Relaxed structures from a DFT study of N on Se's site in free-standing monolayer SnSe (puckered)

They can include metastable forms and reference structures, such as a clean host or a free molecule. Learned potentials proposed many of the starting structures, and made any amorphous part.

A slab (NSe49Sn50, net moment 1 μB), relaxed in HSE06:
100
Lattice="20.9809 0 0 0 22.5508 0 0 0 19" pbc="T T F"
Sn 0.001 4.493 8.026
Sn 8.383 0.032 8.093
Sn 12.599 0.031 8.093
Sn 4.182 0.071 8.092
Sn 16.798 0.069 8.088
Sn 4.172 4.508 8.098
Sn 8.381 4.52 8.12
Sn 12.602 4.52 8.12
Sn 16.81 4.508 8.096
Sn 0 9.044 8.087
Sn 4.199 9.04 8.091
Sn 8.392 9.012 8.099
Sn 12.59 9.011 8.099
Sn 16.783 9.041 8.091
Sn 0 13.544 8.09
Sn 4.21 13.545 8.084
Sn 16.772 13.546 8.085
Sn 8.398 13.579 8.088
Sn 12.584 13.58 8.089
Sn 0 18.03 8.066
Sn 4.164 18.096 8.105
Sn 8.385 18.119 8.09
Sn 12.597 18.12 8.091
Sn 16.817 18.096 8.106
Se 6.276 20.705 8.247
Se 14.704 20.703 8.249
Se 2.074 2.616 8.276
Se 6.263 2.637 8.291
Se 14.718 2.637 8.291
Se 18.906 2.617 8.271
Se 10.491 2.651 8.282
Se 10.491 7.127 8.294
Se 2.102 7.18 8.28
Se 6.295 7.155 8.287
Se 14.687 7.155 8.286
Se 18.879 7.181 8.28
Se 2.107 11.679 8.275
Se 6.318 11.682 8.281
Se 10.491 11.722 8.273
Se 14.663 11.683 8.281
Se 18.874 11.679 8.275
Se 2.103 16.172 8.274
Se 10.49 16.23 8.257
Se 18.879 16.172 8.275
Se 6.244 16.259 8.274
Se 14.737 16.26 8.275
Se 10.49 20.71 8.276
Se 1.984 20.826 8.304
Se 18.997 20.825 8.303
Sn -0.001 0.165 8.465
N 20.977 0.842 10.397
Se 4.144 0.34 10.747
Se 16.837 0.34 10.744
Se 0 4.893 10.693
Se 4.211 13.934 10.748
Se 16.771 13.935 10.749
Se 8.385 13.994 10.749
Se 12.596 13.995 10.749
Se 0.001 18.408 10.727
Se 8.368 0.404 10.758
Se 12.613 0.403 10.758
Se 4.183 4.896 10.754
Se 8.38 4.881 10.783
Se 12.602 4.881 10.782
Se 16.801 4.896 10.752
Se 0.001 9.431 10.752
Se 4.209 9.423 10.757
Se 8.412 9.423 10.757
Se 12.57 9.423 10.757
Se 16.773 9.424 10.757
Se 0 13.926 10.757
Se 4.118 18.525 10.77
Se 8.37 18.477 10.751
Se 12.61 18.476 10.752
Se 16.864 18.527 10.771
Sn 1.702 2.012 10.939
Sn 19.272 2.014 10.936
Sn 10.491 2.271 10.945
Sn 2.094 6.757 10.941
Sn 18.888 6.757 10.94
Sn 2.103 11.292 10.941
Sn 6.302 11.296 10.944
Sn 10.491 11.297 10.936
Sn 14.679 11.296 10.944
Sn 18.878 11.292 10.941
Sn 2.096 15.796 10.941
Sn 6.293 15.832 10.937
Sn 14.689 15.833 10.938
Sn 18.885 15.798 10.943
Sn 10.491 15.892 10.921
Sn 10.491 20.329 10.944
Sn 6.259 20.408 10.921
Sn 14.723 20.407 10.923
Sn 6.209 2.246 10.958
Sn 14.771 2.244 10.957
Sn 10.491 6.749 10.963
Sn 6.26 6.754 10.956
Sn 14.722 6.754 10.956
Sn 2.057 20.335 10.974
Sn 18.926 20.338 10.973

A slab (NSe49Sn50, net moment 1 μB), relaxed in HSE06:
100
Lattice="20.9809 0 0 0 22.5508 0 0 0 19" pbc="T T F"
Sn 20.95 0.119 8.017
Sn 0.025 4.504 8.041
Sn 4.189 0.026 8.102
Se 18.864 2.681 8.069
Sn 16.774 4.572 8.088
Sn 4.194 9.033 8.103
Sn 8.378 9.035 8.129
Sn 0.002 9.064 8.093
Sn 12.585 9.061 8.126
Sn 16.79 9.073 8.105
Sn 8.392 13.527 8.085
Sn -0.001 13.597 8.087
Sn 4.199 13.569 8.089
Sn 12.591 13.589 8.125
Sn 16.787 13.624 8.121
Sn 0.027 18.125 8.071
Sn 4.21 18.097 8.099
Sn 12.581 18.055 8.138
Sn 16.778 22.51 8.071
Sn 12.608 0.039 8.178
Sn 8.404 0.058 8.167
Sn 4.123 4.479 8.224
Sn 12.591 4.547 8.153
Sn 8.367 4.551 8.175
Se 10.465 11.643 8.229
Se 2.1 11.695 8.23
Se 18.882 11.716 8.248
Se 2.128 16.207 8.22
Se 18.914 16.222 8.246
Sn 8.403 18.097 8.151
Sn 16.798 18.108 8.204
Se 6.268 2.662 8.316
Se 10.488 2.671 8.311
Se 14.692 2.667 8.266
Se 6.258 7.123 8.296
Se 2.09 7.178 8.262
Se 10.493 7.165 8.303
Se 14.69 7.182 8.286
Se 18.885 7.185 8.251
Se 6.282 11.663 8.251
Se 14.704 11.717 8.268
Se 6.301 16.214 8.263
Se 10.471 16.183 8.274
Se 14.659 16.174 8.253
Se 2.101 20.725 8.27
Se 6.318 20.71 8.272
Se 10.497 20.724 8.306
Se 14.668 20.665 8.291
Se 18.878 20.695 8.315
Se 2.01 2.559 8.4
N 20.725 0.445 10.138
Se 16.849 0.374 10.719
Sn 19.152 2.03 10.675
Se 20.977 4.888 10.715
Se 0.072 18.519 10.709
Se 4.137 0.342 10.757
Se 8.374 0.424 10.827
Se 12.619 0.438 10.828
Se 8.378 4.914 10.838
Se 12.609 4.911 10.821
Se 16.814 4.892 10.757
Se 4.177 9.421 10.775
Se 8.384 9.416 10.789
Se 20.977 9.448 10.764
Se 12.602 9.454 10.789
Se 16.795 9.453 10.774
Se 8.377 13.907 10.761
Se 12.55 13.894 10.778
Se 0.021 13.961 10.753
Se 4.193 13.951 10.759
Se 16.829 14.01 10.79
Se 12.57 18.433 10.807
Se 4.23 18.461 10.782
Se 8.394 18.478 10.811
Sn 1.468 1.623 10.922
Sn 14.768 2.3 10.936
Se 4.163 4.898 10.864
Sn 2.066 6.768 10.926
Sn 14.735 6.783 10.949
Sn 18.913 6.763 10.912
Sn 2.092 11.332 10.892
Sn 6.291 11.291 10.915
Sn 14.691 11.349 10.927
Sn 18.888 11.343 10.908
Sn 10.51 11.353 10.9
Sn 6.307 15.797 10.922
Sn 10.512 15.773 10.939
Sn 2.086 15.873 10.891
Sn 18.911 15.906 10.913
Sn 14.793 15.986 10.946
Se 16.711 18.305 10.851
Sn 2.189 20.27 10.927
Sn 19.608 21.178 10.886
Sn 6.188 2.255 10.98
Sn 10.508 2.294 10.983
Sn 6.248 6.788 10.97
Sn 10.482 6.792 10.969
Sn 14.754 20.235 10.976
Sn 10.498 20.34 10.981
Sn 6.312 20.402 10.953

A slab (NSe49Sn50, charge -1), relaxed in r2SCAN+rVV10:
100
Lattice="20.8404 0 0 0 22.4615 0 0 0 19" pbc="T T F"
Sn 20.805 0.077 7.95
Sn 4.172 0.022 7.984
Sn 0.03 4.478 8.015
Sn 16.668 4.557 8.04
Sn 0.031 18.049 8.004
Sn 16.655 22.394 7.954
Sn 8.347 0.05 8.063
Sn 12.517 0.029 8.066
Se 18.741 2.677 8.086
Sn 12.511 4.539 8.088
Sn 8.314 4.552 8.122
Sn 0.002 9.031 8.115
Sn 4.161 9.005 8.129
Sn 12.508 9.044 8.143
Sn 16.688 9.039 8.118
Sn 0.007 13.533 8.1
Sn 4.172 13.51 8.112
Sn 8.336 13.476 8.107
Sn 12.514 13.542 8.136
Sn 16.682 13.568 8.121
Sn 4.18 18.02 8.058
Sn 8.346 18.003 8.089
Sn 12.496 17.957 8.063
Sn 16.708 18.042 8.142
Sn 4.074 4.447 8.197
Sn 8.31 9.008 8.153
Se 6.23 2.677 8.337
Se 10.416 2.685 8.323
Se 14.595 2.676 8.275
Se 18.767 7.163 8.341
Se 10.398 11.609 8.348
Se 10.395 16.105 8.348
Se 14.564 16.105 8.309
Se 2.109 16.15 8.299
Se 6.251 16.151 8.346
Se 18.807 16.168 8.315
Se 6.277 20.631 8.287
Se 10.421 20.648 8.31
Se 14.557 20.578 8.287
Se 18.728 20.579 8.314
Se 2.094 20.66 8.296
Se 1.99 2.542 8.434
Se 6.21 7.106 8.387
Se 2.073 7.164 8.365
Se 10.424 7.166 8.378
Se 14.596 7.174 8.361
Se 6.236 11.627 8.383
Se 2.091 11.65 8.357
Se 14.616 11.68 8.37
Se 18.759 11.676 8.357
N 20.585 0.398 10.078
Se 4.129 0.352 10.64
Se 16.707 0.365 10.598
Se 0.053 18.506 10.638
Se 8.326 0.432 10.724
Se 12.532 0.435 10.717
Sn 19.026 1.974 10.669
Se 20.832 4.844 10.69
Se 16.706 4.855 10.713
Se 4.201 18.416 10.733
Se 8.34 18.421 10.74
Se 12.485 18.375 10.72
Se 4.118 4.845 10.841
Se 8.326 4.894 10.788
Se 12.526 4.892 10.758
Se 4.151 9.386 10.791
Se 8.33 9.382 10.806
Se 12.527 9.427 10.801
Se 16.685 9.418 10.777
Se 20.832 9.42 10.777
Se 0.024 13.922 10.753
Se 4.161 13.922 10.77
Se 8.323 13.876 10.767
Se 12.494 13.874 10.779
Se 16.719 13.986 10.777
Se 16.637 18.286 10.784
Sn 1.457 1.547 10.923
Sn 14.667 2.276 10.932
Sn 2.176 20.227 10.944
Sn 19.453 21.049 10.876
Sn 6.159 2.246 10.986
Sn 10.442 2.279 10.981
Sn 2.04 6.706 11.018
Sn 14.645 6.731 11.012
Sn 18.786 6.704 10.994
Sn 10.419 6.754 11.033
Sn 6.249 11.235 11.046
Sn 2.078 11.274 11.021
Sn 10.443 11.305 11.018
Sn 14.603 11.302 11.029
Sn 18.762 11.291 11.018
Sn 6.272 15.749 11.006
Sn 10.453 15.724 11.015
Sn 2.078 15.811 10.966
Sn 14.699 15.941 10.995
Sn 18.794 15.856 10.983
Sn 14.658 20.172 10.963
Sn 6.273 20.332 10.96
Sn 10.434 20.265 10.975
Sn 6.194 6.727 11.05

A slab (NSe49Sn50, charge -1), relaxed in r2SCAN+rVV10:
100
Lattice="20.8404 0 0 0 22.4615 0 0 0 19" pbc="T T F"
Sn -0.001 4.48 7.946
Sn 4.144 22.423 7.946
Sn 16.697 22.424 7.946
Sn 8.334 0.022 8.04
Sn 12.509 0.021 8.04
Sn 4.147 4.515 8.037
Sn 16.693 4.515 8.041
Sn 0 17.992 8.017
Sn -0.001 0.176 8.078
Sn 8.316 4.51 8.07
Sn 12.526 4.511 8.071
Sn 0.001 9.025 8.081
Sn 4.176 9.027 8.1
Sn 8.343 9.027 8.132
Sn 12.501 9.027 8.132
Sn 16.666 9.03 8.101
Sn 0.001 13.521 8.103
Sn 4.183 13.526 8.115
Sn 16.66 13.526 8.116
Sn 8.329 18.011 8.103
Sn 12.513 18.012 8.101
Sn 16.71 18.05 8.102
Sn 4.131 18.051 8.107
Se 2.111 2.672 8.184
Se 18.73 2.671 8.185
Sn 8.339 13.553 8.152
Sn 12.504 13.553 8.153
Se 6.238 2.64 8.264
Se 14.604 2.64 8.265
Se 10.421 2.658 8.289
Se 2.092 7.173 8.306
Se 18.75 7.175 8.304
Se 2.093 16.129 8.33
Se 18.748 16.129 8.33
Se 2.047 20.615 8.267
Se 6.275 20.584 8.259
Se 10.421 20.625 8.309
Se 14.568 20.585 8.26
Se 18.793 20.613 8.263
Se 10.421 7.149 8.36
Se 6.266 7.175 8.352
Se 14.577 7.174 8.353
Se 2.092 11.664 8.353
Se 6.269 11.662 8.385
Se 10.421 11.696 8.398
Se 14.573 11.662 8.386
Se 18.75 11.663 8.354
Se 10.421 16.131 8.376
Se 6.224 16.176 8.378
Se 14.617 16.175 8.378
N -0.001 0.703 10.115
Se 4.135 0.322 10.589
Se 16.708 0.322 10.589
Se 0 4.846 10.629
Se 8.316 0.418 10.696
Se 12.526 0.417 10.697
Se 4.153 4.861 10.708
Se 8.321 4.865 10.735
Se 12.522 4.865 10.737
Se 16.691 4.861 10.712
Se 0.002 9.401 10.746
Se 0 18.363 10.67
Sn 1.644 1.867 10.8
Sn 19.199 1.868 10.801
Se 4.167 9.395 10.766
Se 8.349 9.404 10.794
Se 12.493 9.403 10.795
Se 16.675 9.394 10.768
Se 0.001 13.905 10.764
Se 4.168 13.909 10.776
Se 8.326 13.936 10.816
Se 12.516 13.937 10.817
Se 16.674 13.909 10.776
Se 8.325 18.417 10.755
Se 12.518 18.417 10.752
Se 4.101 18.468 10.772
Se 16.739 18.468 10.769
Sn 6.143 2.233 10.918
Sn 14.697 2.229 10.918
Sn 10.42 2.267 10.949
Sn 2.02 20.31 10.92
Sn 6.206 20.333 10.942
Sn 14.636 20.332 10.942
Sn 18.821 20.309 10.917
Sn 2.06 6.688 10.959
Sn 6.207 6.713 11.006
Sn 10.422 6.717 11.01
Sn 14.636 6.713 11.007
Sn 18.782 6.692 10.957
Sn 2.084 11.256 11.013
Sn 6.25 11.256 11.04
Sn 14.592 11.255 11.041
Sn 18.76 11.255 11.014
Sn 2.077 15.78 10.996
Sn 6.245 15.788 11.035
Sn 10.421 15.816 11.039
Sn 14.598 15.789 11.034
Sn 18.765 15.779 10.996
Sn 10.421 20.268 10.98
Sn 10.421 11.268 11.054

A slab (NSe49Sn50, charge -1), relaxed in r2SCAN+rVV10:
100
Lattice="20.8404 0 0 0 22.4615 0 0 0 19" pbc="T T F"
Sn 20.806 0.08 7.949
Sn 4.174 0.017 7.981
Sn 0.03 4.483 8.003
Sn 16.667 4.558 8.032
Sn 0.033 18.049 8.011
Sn 16.659 22.388 7.951
Sn 8.349 0.046 8.059
Sn 12.52 0.025 8.061
Se 18.741 2.68 8.075
Sn 12.513 4.538 8.082
Sn 8.319 4.552 8.116
Sn 0.005 9.034 8.115
Sn 4.165 9.008 8.128
Sn 12.511 9.047 8.144
Sn 16.689 9.042 8.118
Sn 0.009 13.533 8.106
Sn 4.174 13.509 8.119
Sn 8.337 13.476 8.112
Sn 12.517 13.541 8.143
Sn 16.685 13.569 8.128
Sn 4.181 18.015 8.063
Sn 8.347 17.999 8.094
Sn 12.497 17.954 8.068
Sn 16.711 18.04 8.15
Sn 4.083 4.454 8.186
Sn 8.316 9.012 8.154
Se 6.234 2.678 8.33
Se 10.419 2.684 8.318
Se 14.598 2.674 8.271
Se 18.769 7.164 8.337
Se 2.111 16.148 8.308
Se 14.568 16.106 8.316
Se 18.81 16.167 8.325
Se 6.279 20.628 8.288
Se 10.423 20.646 8.31
Se 14.56 20.574 8.287
Se 18.736 20.582 8.327
Se 2.094 20.661 8.298
Se 1.997 2.55 8.413
Se 6.215 7.11 8.384
Se 2.075 7.166 8.359
Se 10.427 7.169 8.376
Se 14.598 7.176 8.359
Se 2.093 11.649 8.362
Se 6.238 11.626 8.39
Se 10.401 11.61 8.353
Se 14.619 11.679 8.375
Se 18.761 11.675 8.363
Se 6.253 16.149 8.353
Se 10.396 16.102 8.356
N 20.587 0.418 10.075
Se 4.13 0.356 10.634
Se 16.71 0.365 10.594
Se 0.054 18.509 10.643
Se 8.328 0.432 10.719
Se 12.535 0.435 10.712
Sn 19.024 1.988 10.661
Se 20.835 4.839 10.679
Se 16.709 4.852 10.704
Se 4.203 18.416 10.737
Se 8.342 18.422 10.744
Se 12.486 18.376 10.724
Se 4.121 4.845 10.831
Se 8.33 4.893 10.782
Se 12.529 4.89 10.752
Se 4.152 9.381 10.791
Se 8.333 9.381 10.809
Se 12.529 9.426 10.803
Se 16.688 9.414 10.778
Se 20.834 9.417 10.778
Se 0.026 13.92 10.759
Se 4.162 13.921 10.777
Se 8.324 13.874 10.773
Se 12.497 13.872 10.785
Se 16.722 13.987 10.784
Se 16.639 18.286 10.789
Sn 1.466 1.571 10.907
Sn 14.67 2.274 10.928
Sn 2.177 20.226 10.948
Sn 19.468 21.07 10.885
Sn 6.163 2.248 10.98
Sn 10.445 2.279 10.976
Sn 2.043 6.702 11.011
Sn 6.199 6.727 11.046
Sn 14.648 6.728 11.009
Sn 18.788 6.7 10.988
Sn 10.423 6.752 11.029
Sn 2.081 11.271 11.025
Sn 10.446 11.304 11.022
Sn 14.607 11.3 11.034
Sn 18.764 11.288 11.022
Sn 6.272 15.747 11.013
Sn 10.454 15.722 11.022
Sn 2.078 15.81 10.974
Sn 14.701 15.942 11.003
Sn 18.796 15.856 10.992
Sn 14.661 20.173 10.966
Sn 6.275 20.332 10.962
Sn 10.436 20.267 10.976
Sn 6.25 11.231 11.051

A slab (NSe49Sn50, charge -1), relaxed in HSE06:
100
Lattice="20.9809 0 0 0 22.5508 0 0 0 19" pbc="T T F"
Sn 0 4.501 7.979
Sn 4.172 22.502 8.015
Sn 16.808 22.502 8.014
Sn 8.39 0.005 8.087
Sn 12.591 0.005 8.087
Sn 0 0.184 8.12
Se 2.127 2.684 8.14
Se 18.853 2.684 8.142
Sn 4.183 4.527 8.067
Sn 8.373 4.515 8.109
Sn 12.608 4.515 8.11
Sn 16.797 4.527 8.068
Sn 0 9.053 8.118
Sn 4.205 9.058 8.138
Sn 16.776 9.059 8.138
Sn 0 13.563 8.149
Sn 0 18.056 8.083
Sn 4.161 18.107 8.148
Sn 8.383 18.064 8.142
Sn 12.598 18.064 8.142
Sn 16.82 18.108 8.147
Se 6.28 2.639 8.247
Se 14.7 2.639 8.247
Sn 8.4 9.052 8.162
Sn 12.581 9.052 8.162
Sn 4.209 13.565 8.156
Sn 8.395 13.593 8.184
Sn 12.586 13.594 8.184
Sn 16.771 13.566 8.156
Se 6.316 20.648 8.241
Se 14.665 20.649 8.241
Se 10.49 2.652 8.265
Se 2.105 7.193 8.277
Se 6.309 7.195 8.321
Se 10.491 7.164 8.332
Se 14.672 7.195 8.321
Se 18.876 7.194 8.277
Se 2.103 11.695 8.328
Se 18.878 11.695 8.328
Se 2.106 16.18 8.311
Se 10.49 16.168 8.336
Se 18.876 16.18 8.31
Se 2.066 20.684 8.274
Se 10.49 20.69 8.287
Se 18.914 20.685 8.273
Se 6.307 11.691 8.352
Se 10.491 11.727 8.366
Se 14.674 11.691 8.353
Se 6.264 16.219 8.351
Se 14.717 16.218 8.351
N 0 0.757 10.134
Se 4.167 0.305 10.657
Se 16.814 0.305 10.657
Se 8.372 0.402 10.743
Se 12.609 0.402 10.743
Se 0 4.855 10.665
Se 4.185 4.883 10.736
Se 16.796 4.884 10.736
Se 0 18.413 10.737
Sn 1.661 1.912 10.765
Sn 19.322 1.911 10.766
Se 8.378 4.873 10.773
Se 12.603 4.873 10.774
Se 0 9.425 10.783
Se 4.195 9.417 10.805
Se 8.405 9.43 10.824
Se 12.576 9.43 10.824
Se 16.786 9.417 10.805
Se 0 13.946 10.81
Se 4.195 13.945 10.815
Se 16.786 13.945 10.816
Se 8.381 13.972 10.847
Se 12.599 13.972 10.847
Se 4.14 18.515 10.815
Se 8.385 18.463 10.791
Se 12.597 18.463 10.791
Se 16.84 18.515 10.814
Sn 6.194 2.223 10.901
Sn 14.788 2.223 10.9
Sn 10.491 2.265 10.924
Sn 2.08 6.714 10.927
Sn 18.901 6.714 10.927
Sn 2.059 20.35 10.923
Sn 6.253 20.401 10.922
Sn 14.727 20.401 10.921
Sn 18.922 20.35 10.921
Sn 6.254 6.737 10.974
Sn 10.49 6.732 10.981
Sn 14.727 6.737 10.975
Sn 2.097 11.286 10.986
Sn 6.294 11.29 11.007
Sn 10.49 11.302 11.021
Sn 14.687 11.29 11.007
Sn 18.884 11.286 10.986
Sn 2.091 15.826 10.975
Sn 6.291 15.829 11.008
Sn 14.69 15.829 11.007
Sn 18.89 15.826 10.974
Sn 10.49 15.869 11.001
Sn 10.49 20.318 10.956

A slab (NSe49Sn50, charge -2, net moment 1 μB), relaxed in r2SCAN+rVV10:
100
Lattice="20.8404 0 0 0 22.4615 0 0 0 19" pbc="T T F"
Sn 20.836 4.54 7.809
Sn 4.133 4.498 7.949
Sn 8.315 4.491 7.945
Sn 12.517 4.489 7.928
Sn 16.635 4.547 7.885
Sn 4.184 9.042 7.877
Sn 8.336 9.024 7.88
Sn 12.491 9.02 7.897
Sn 16.661 9.054 7.907
Sn 20.837 9.071 7.899
Sn 4.186 13.539 7.904
Sn 8.359 13.482 7.868
Sn 12.517 13.535 7.931
Sn 8.313 0.029 8.012
Sn 20.806 0.115 7.984
Se 18.723 2.722 8.011
Sn 0.003 13.59 7.986
Sn 16.671 13.588 7.99
Sn 4.184 17.97 7.998
Sn 8.36 18.021 7.984
Sn 12.529 18.04 8.018
Sn 4.1 22.416 7.998
Sn 12.571 0.022 8.051
Se 6.232 7.143 8.128
Se 10.433 7.126 8.118
Se 2.078 7.197 8.106
Se 14.595 7.168 8.146
Se 18.755 7.193 8.117
Se 6.291 11.604 8.073
Se 10.445 11.606 8.083
Se 2.077 11.682 8.136
Se 6.299 16.118 8.142
Sn 0.009 18.051 8.147
Sn 16.831 22.34 8.107
Se 6.213 2.632 8.198
Se 10.416 2.632 8.199
Se 14.612 2.627 8.186
Se 2.041 2.659 8.155
Se 14.609 11.675 8.158
Se 18.746 11.698 8.175
Se 2.13 16.082 8.208
Se 10.438 16.162 8.198
Se 14.606 16.183 8.224
Sn 16.729 18.074 8.196
Se 6.236 20.609 8.246
Se 18.771 16.143 8.315
Se 14.632 20.591 8.334
Se 10.428 20.656 8.252
Se 2.011 20.631 8.408
Se 18.935 20.643 8.828
N 20.717 0.789 10.045
Se 0.003 4.939 10.476
Se 16.689 4.919 10.547
Se 4.17 9.421 10.53
Se 8.355 9.391 10.519
Se 12.509 9.407 10.548
Se 4.256 13.795 10.544
Se 8.361 13.827 10.521
Se 4.071 0.394 10.626
Sn 19.045 2.174 10.65
Se 4.139 4.916 10.593
Se 8.318 4.925 10.585
Se 12.505 4.924 10.571
Se 0.002 9.44 10.558
Se 16.673 9.417 10.565
Se 12.494 13.846 10.569
Se 8.342 18.392 10.646
Se 8.299 0.439 10.66
Se 12.52 0.447 10.69
Se 16.726 0.478 10.686
Sn 1.609 1.968 10.742
Se 0.017 13.879 10.652
Se 16.655 13.911 10.654
Se 4.246 18.24 10.658
Se 12.48 18.387 10.686
Sn 2.076 6.794 10.763
Sn 6.221 6.792 10.796
Sn 10.405 6.801 10.784
Sn 14.604 6.774 10.807
Sn 18.76 6.781 10.772
Sn 2.102 11.314 10.795
Sn 6.248 11.319 10.751
Sn 10.424 11.305 10.761
Sn 14.573 11.289 10.815
Sn 18.756 11.294 10.825
Sn 6.227 15.727 10.809
Sn 10.443 15.673 10.843
Se 0.159 18.074 10.801
Se 16.604 18.216 10.838
Sn 6.121 2.263 10.862
Sn 10.417 2.284 10.869
Sn 14.673 2.313 10.862
Sn 2.041 15.862 10.9
Sn 14.688 15.922 10.911
Sn 6.21 20.204 10.903
Sn 10.41 20.268 10.908
Sn 18.769 15.754 10.965
Sn 1.961 20.132 11.048
Sn 14.665 20.158 10.995
Sn 20.024 21.501 11.191

A slab (NSe49Sn50, charge -2, net moment 1 μB), relaxed in HSE06:
100
Lattice="20.9809 0 0 0 22.5508 0 0 0 19" pbc="T T F"
Sn 20.975 4.562 7.832
Sn 16.742 4.56 7.911
Sn 12.57 9.044 7.924
Sn 4.214 9.069 7.904
Sn 8.394 9.051 7.905
Sn 16.768 9.085 7.936
Sn 20.976 9.101 7.927
Sn 8.41 13.519 7.901
Sn 4.214 13.583 7.943
Sn 20.943 0.137 7.991
Se 18.849 2.732 7.979
Sn 4.169 4.519 7.971
Sn 8.371 4.497 7.978
Sn 12.594 4.501 7.961
Se 6.326 11.639 8.034
Se 10.508 11.634 8.043
Sn -0.001 13.639 8.025
Sn 12.591 13.57 7.963
Sn 16.779 13.633 8.027
Sn 4.216 18.033 8.044
Sn 8.412 18.078 8.022
Sn 4.126 22.497 8.039
Sn 8.365 0.018 8.051
Sn 12.653 0.011 8.091
Se 2.057 2.678 8.107
Se 10.502 7.142 8.081
Se 2.089 7.218 8.063
Se 6.272 7.162 8.087
Se 14.691 7.186 8.103
Se 18.878 7.218 8.075
Se 2.085 11.724 8.099
Se 14.707 11.711 8.121
Se 18.87 11.738 8.139
Se 6.337 16.17 8.113
Sn 12.604 18.1 8.06
Sn 16.936 22.443 8.146
Se 6.254 2.633 8.168
Se 10.483 2.628 8.17
Se 14.703 2.635 8.158
Se 2.134 16.148 8.175
Se 10.505 16.212 8.169
Se 14.696 16.234 8.197
Sn 0.008 18.112 8.183
Sn 16.816 18.129 8.232
Se 6.274 20.678 8.219
Se 10.497 20.726 8.226
Se 18.889 16.205 8.277
Se 14.733 20.663 8.312
Se 2.015 20.711 8.376
Se 19.069 20.752 8.817
N 20.858 0.812 10.046
Se 0.002 4.956 10.499
Se 8.407 9.409 10.542
Sn 19.174 2.196 10.618
Se 4.174 4.943 10.612
Se 8.372 4.938 10.616
Se 12.585 4.939 10.602
Se 16.797 4.939 10.57
Se 4.19 9.444 10.558
Se 12.592 9.428 10.575
Se 16.784 9.442 10.595
Se -0.001 9.467 10.585
Se 4.29 13.83 10.582
Se 8.414 13.853 10.555
Se 12.556 13.862 10.6
Se 4.093 0.39 10.662
Se 8.352 0.431 10.697
Se 12.601 0.443 10.726
Se 16.838 0.492 10.719
Sn 1.616 2.001 10.697
Sn 2.096 6.819 10.72
Sn 10.47 6.823 10.748
Sn 18.881 6.808 10.729
Sn 6.29 11.35 10.712
Sn 10.49 11.338 10.722
Se 0.007 13.928 10.69
Se 16.767 13.954 10.691
Se 4.283 18.288 10.703
Se 12.556 18.448 10.726
Se 8.397 18.451 10.682
Sn 6.156 2.26 10.831
Sn 10.484 2.285 10.84
Sn 14.769 2.321 10.834
Sn 6.27 6.821 10.756
Sn 14.695 6.8 10.764
Sn 2.116 11.347 10.755
Sn 14.663 11.319 10.776
Sn 18.88 11.33 10.788
Sn 10.505 15.706 10.812
Sn 6.266 15.774 10.779
Se 0.175 18.13 10.834
Sn 18.887 15.806 10.925
Sn 2.051 15.921 10.866
Sn 14.775 15.966 10.884
Se 16.669 18.245 10.873
Sn 6.25 20.267 10.876
Sn 10.47 20.34 10.881
Sn 1.971 20.207 11.011
Sn 14.745 20.219 10.971
Sn 20.171 21.602 11.168

A slab (NSe49Sn50, charge +1), relaxed in HSE06:
100
Lattice="20.9809 0 0 0 22.5508 0 0 0 19" pbc="T T F"
Sn 8.4 13.54 7.921
Sn 12.58 13.54 7.92
Sn 8.378 0.028 8.031
Sn 12.604 0.029 8.03
Sn 8.362 8.948 7.993
Sn 0 9.047 8.034
Sn 4.165 9.022 8.01
Sn 12.62 8.951 7.993
Sn 16.815 9.022 8.009
Sn 0 13.524 7.977
Sn 4.206 13.526 7.954
Sn 16.775 13.527 7.953
Sn 0.001 18.025 7.986
Sn 4.152 18.088 7.975
Sn 8.379 18.14 7.965
Sn 12.604 18.14 7.964
Sn 16.831 18.087 7.973
Sn 4.181 0.15 8.098
Sn 16.8 0.151 8.097
Sn -0.002 4.49 8.07
Sn 8.404 4.521 8.089
Sn 12.579 4.521 8.088
Se 10.489 11.651 8.101
Se 6.226 16.273 8.135
Se 10.492 16.257 8.112
Se 14.756 16.273 8.134
Sn 16.764 4.55 8.17
Sn 4.223 4.557 8.174
Se 6.214 7.043 8.204
Se 14.763 7.049 8.205
Se 10.491 7.108 8.204
Se 2.108 11.652 8.181
Se 6.321 11.66 8.153
Se 14.66 11.66 8.152
Se 18.874 11.653 8.18
Se 2.088 16.161 8.176
Se 18.894 16.161 8.176
Se 6.246 20.731 8.191
Se 10.491 20.72 8.198
Se 14.736 20.732 8.19
Se 1.896 2.448 8.284
Se 19.073 2.459 8.293
Se 10.491 2.644 8.263
Se 6.248 2.677 8.3
Se 14.734 2.675 8.299
Se 2.094 7.17 8.267
Se 18.886 7.169 8.266
Se 1.849 21.034 8.288
Se 19.133 21.036 8.284
Sn 0.001 0.353 8.773
Se 8.392 9.385 10.637
Se 12.588 9.387 10.637
Se 0 13.908 10.65
Se 4.224 13.917 10.62
Se 16.758 13.917 10.619
Se 8.398 13.981 10.579
Se 12.584 13.98 10.579
Se 4.08 18.542 10.637
Se 8.361 18.462 10.634
Se 12.621 18.462 10.634
Se 16.903 18.543 10.635
Se 8.363 0.39 10.704
Se 12.618 0.39 10.704
N 20.978 0.916 10.717
Se 0 4.924 10.738
Se 12.594 4.9 10.749
Se 0 9.444 10.697
Se 4.222 9.431 10.672
Se 16.759 9.431 10.672
Se 0 18.406 10.655
Se 4.145 0.366 10.765
Se 16.836 0.365 10.765
Se 4.16 4.891 10.81
Se 8.388 4.9 10.75
Se 16.82 4.892 10.807
Sn 6.299 11.313 10.825
Sn 10.49 11.261 10.77
Sn 14.682 11.314 10.825
Sn 2.102 15.779 10.846
Sn 6.306 15.82 10.799
Sn 14.676 15.819 10.798
Sn 18.88 15.779 10.845
Sn 10.491 15.896 10.775
Sn 10.491 2.246 10.925
Sn 2.091 6.805 10.942
Sn 6.269 6.759 10.906
Sn 10.491 6.776 10.901
Sn 14.712 6.76 10.905
Sn 18.889 6.806 10.941
Sn 2.111 11.31 10.856
Sn 18.87 11.31 10.856
Sn 2.036 20.339 10.948
Sn 10.491 20.3 10.868
Sn 18.947 20.34 10.945
Sn 6.251 20.395 10.858
Sn 14.731 20.395 10.857
Sn 6.231 2.237 10.979
Sn 14.749 2.237 10.978
Sn 1.745 2.108 11.075
Sn 19.232 2.107 11.08
